Relaxed crystal structures

ZrO2 (I41/amd), relaxed in PBEsol:
{"group": "I4_1/amd", "origin": 1, "cell": {"a": 3.999, "c": 10.649}, "sites": [["Zr", "4a", 0, 0, 0], ["O", "8e", 0, 0, 0.2014]]}

Zr4O5N2 (Amm2), relaxed in r2SCAN:
{"group": "Amm2", "cell": {"a": 7.472, "b": 3.982, "c": 10.546}, "sites": [["Zr", "2a", 0, 0, 0], ["Zr", "2b", 0.5, 0, 0.021], ["Zr", "4c", 0.233, 0, 0.7009], ["O", "2a", 0, 0, 0.5503], ["O", "2a", 0, 0, 0.8053], ["O", "2b", 0.5, 0, 0.5957], ["O", "4c", 0.3245, 0, 0.8752], ["N", "4c", 0.2338, 0, 0.1269]]}

ZrO2 (R-3), relaxed in r2SCAN:
{"group": "R-3", "cell": {"a": 9.542, "c": 8.695}, "sites": [["Zr", "18f", 0.1307, 0.4104, 0.0043], ["O", "18f", 0.2365, 0.0325, 0.1044], ["O", "18f", 0.166, 0.4596, 0.2779]]}

Zr3O3N2 (P-1), relaxed in r2SCAN:
{"group": "P-1", "cell": {"a": 5.4, "b": 8.181, "c": 5.675, "alpha": 100.08, "beta": 74.54, "gamma": 77.38}, "sites": [["Zr", "2i", 0.9664, 0.1106, 0.2943], ["Zr", "2i", 0.6472, 0.8016, 0.3418], ["Zr", "2i", 0.3359, 0.4895, 0.3048], ["O", "2i", 0.9022, 0.8827, 0.0747], ["O", "2i", 0.6277, 0.6014, 0.0691], ["O", "2i", 0.9331, 0.6633, 0.499], ["N", "2i", 0.2785, 0.9825, 0.4153], ["N", "2i", 0.6011, 0.3209, 0.4115]]}

Zr3O3N2 (C2/c), relaxed in r2SCAN:
{"group": "C2/c", "cell": {"a": 8.311, "b": 10.573, "c": 5.395, "beta": 102.93}, "sites": [["Zr", "4e", 0, 0.0917, 0.25], ["Zr", "8f", 0.3124, 0.0946, 0.9431], ["O", "8f", 0.1271, 0.2199, 0.0815], ["O", "4e", 0, 0.5094, 0.25], ["N", "8f", 0.1688, 0.0385, 0.6019]]}

Zr3O3N2 (P-1), relaxed in r2SCAN:
{"group": "P-1", "cell": {"a": 6.685, "b": 6.688, "c": 5.44, "alpha": 98.07, "beta": 97.39, "gamma": 103.45}, "sites": [["Zr", "2i", 0.9048, 0.0926, 0.2625], ["Zr", "2i", 0.2305, 0.4211, 0.9381], ["Zr", "2i", 0.5837, 0.7578, 0.5548], ["O", "2i", 0.9075, 0.3444, 0.0852], ["O", "2i", 0.6395, 0.0889, 0.3897], ["O", "2i", 0.801, 0.8711, 0.9086], ["N", "2i", 0.4851, 0.5074, 0.2487], ["N", "2i", 0.1272, 0.2055, 0.5933]]}

ZrSiO (Cmcm), relaxed in r2SCAN:
{"group": "Cmcm", "cell": {"a": 3.683, "b": 12.979, "c": 3.605}, "sites": [["Zr", "4c", 0, 0.1542, 0.25], ["Si", "4c", 0, 0.4465, 0.25], ["O", "4c", 0, 0.7387, 0.25]]}

NbSiO (Cmcm), relaxed in r2SCAN:
{"group": "Cmcm", "cell": {"a": 3.448, "b": 12.463, "c": 3.527}, "sites": [["Nb", "4c", 0, 0.1436, 0.25], ["Si", "4c", 0, 0.44, 0.25], ["O", "4c", 0, 0.7459, 0.25]]}

Zr3O3N2 (Cm), relaxed in r2SCAN:
{"group": "Cm", "cell": {"a": 10.599, "b": 4.053, "c": 10.655, "beta": 90.39}, "sites": [["Zr", "2a", 0, 0, 0], ["Zr", "2a", 0.0025, 0, 0.3772], ["Zr", "2a", 0.0523, 0, 0.6809], ["Zr", "2a", 0.67, 0, 0.1888], ["Zr", "2a", 0.7148, 0, 0.5004], ["Zr", "2a", 0.7173, 0, 0.8711], ["O", "2a", 0.1068, 0, 0.1845], ["O", "2a", 0.1668, 0, 0.8653], ["O", "2a", 0.8155, 0, 0.3209], ["O", "2a", 0.8198, 0, 0.0556], ["O", "2a", 0.9049, 0, 0.5524], ["O", "2a", 0.908, 0, 0.8251], ["N", "2a", 0.1576, 0, 0.5116], ["N", "2a", 0.5595, 0, 0.3552], ["N", "2a", 0.5642, 0, 0.0104], ["N", "2a", 0.6239, 0, 0.6927]]}

Zr3O3N2 (C2/c), relaxed in r2SCAN:
{"group": "C2/c", "cell": {"a": 11.353, "b": 5.259, "c": 7.179, "beta": 109.1}, "sites": [["Zr", "4a", 0, 0, 0], ["Zr", "8f", 0.1704, 0.5452, 0.3171], ["O", "4e", 0, 0.7823, 0.25], ["O", "8f", 0.1273, 0.2814, 0.5072], ["N", "8f", 0.167, 0.2347, 0.1243]]}

Zr3O3N2 (C2), relaxed in r2SCAN:
{"group": "C2", "cell": {"a": 8.291, "b": 10.5, "c": 5.433, "beta": 102.54}, "sites": [["Zr", "2a", 0, 0.094, 0], ["Zr", "2b", 0, 0.9068, 0.5], ["Zr", "4c", 0.3287, 0.0878, 0.6856], ["Zr", "4c", 0.6729, 0.9056, 0.8048], ["O", "4c", 0.1354, 0.2152, 0.8468], ["O", "4c", 0.8778, 0.7721, 0.6574], ["O", "4c", 0.8335, 0.9573, 0.159], ["N", "2a", 0, 0.5028, 0], ["N", "2b", 0, 0.4814, 0.5], ["N", "4c", 0.1654, 0.0321, 0.3413]]}

Zr4O5N2 (C2/m), relaxed in PBEsol:
{"group": "C2/m", "cell": {"a": 11.561, "b": 4.097, "c": 6.623, "beta": 90.84}, "sites": [["Zr", "4i", 0.215, 0, 0.1755], ["Zr", "4i", 0.9249, 0, 0.2828], ["O", "2a", 0, 0, 0], ["O", "4i", 0.0961, 0, 0.3974], ["O", "4i", 0.382, 0, 0.2958], ["N", "4i", 0.7573, 0, 0.1427]]}

Zr3O3N2 (Cc), relaxed in r2SCAN:
{"group": "Cc", "cell": {"a": 8.3, "b": 10.494, "c": 5.439, "beta": 102.28}, "sites": [["Zr", "4a", 0, 0.093, 0.26], ["Zr", "4a", 0.3185, 0.0911, 0.9334], ["Zr", "4a", 0.6619, 0.0911, 0.5522], ["O", "4a", 0.1101, 0.2272, 0.0976], ["O", "4a", 0.8518, 0.2167, 0.4036], ["O", "4a", 0.8272, 0.0376, 0.9045], ["N", "4a", -0.0037, 0.5115, 0.2473], ["N", "4a", 0.159, 0.0364, 0.5906]]}

Zr3O3N2 (P-1), relaxed in PBEsol:
{"group": "P-1", "cell": {"a": 5.397, "b": 8.178, "c": 5.641, "alpha": 101.37, "beta": 73.94, "gamma": 78.06}, "sites": [["Zr", "2i", 0.9659, 0.1234, 0.2946], ["Zr", "2i", 0.656, 0.7877, 0.3381], ["Zr", "2i", 0.3163, 0.4864, 0.3156], ["O", "2i", 0.8663, 0.8982, 0.0775], ["O", "2i", 0.6374, 0.5973, 0.0658], ["N", "2i", 0.9247, 0.6694, 0.4961], ["O", "2i", 0.2753, 0.9778, 0.4199], ["N", "2i", 0.6104, 0.317, 0.4083]]}

Zr3O3N2 (Cmc21), relaxed in r2SCAN:
{"group": "Cmc2_1", "cell": {"a": 4.047, "b": 10.562, "c": 10.671}, "sites": [["Zr", "4a", 0, 0.1414, 0], ["Zr", "4a", 0, 0.1429, 0.3641], ["Zr", "4a", 0, 0.1901, 0.6876], ["O", "4a", 0, 0.0423, 0.8151], ["O", "4a", 0, 0.0484, 0.5455], ["O", "4a", 0, 0.3079, 0.5075], ["N", "4a", 0, 0.2367, 0.1793], ["N", "4a", 0, 0.2944, 0.8631]]}
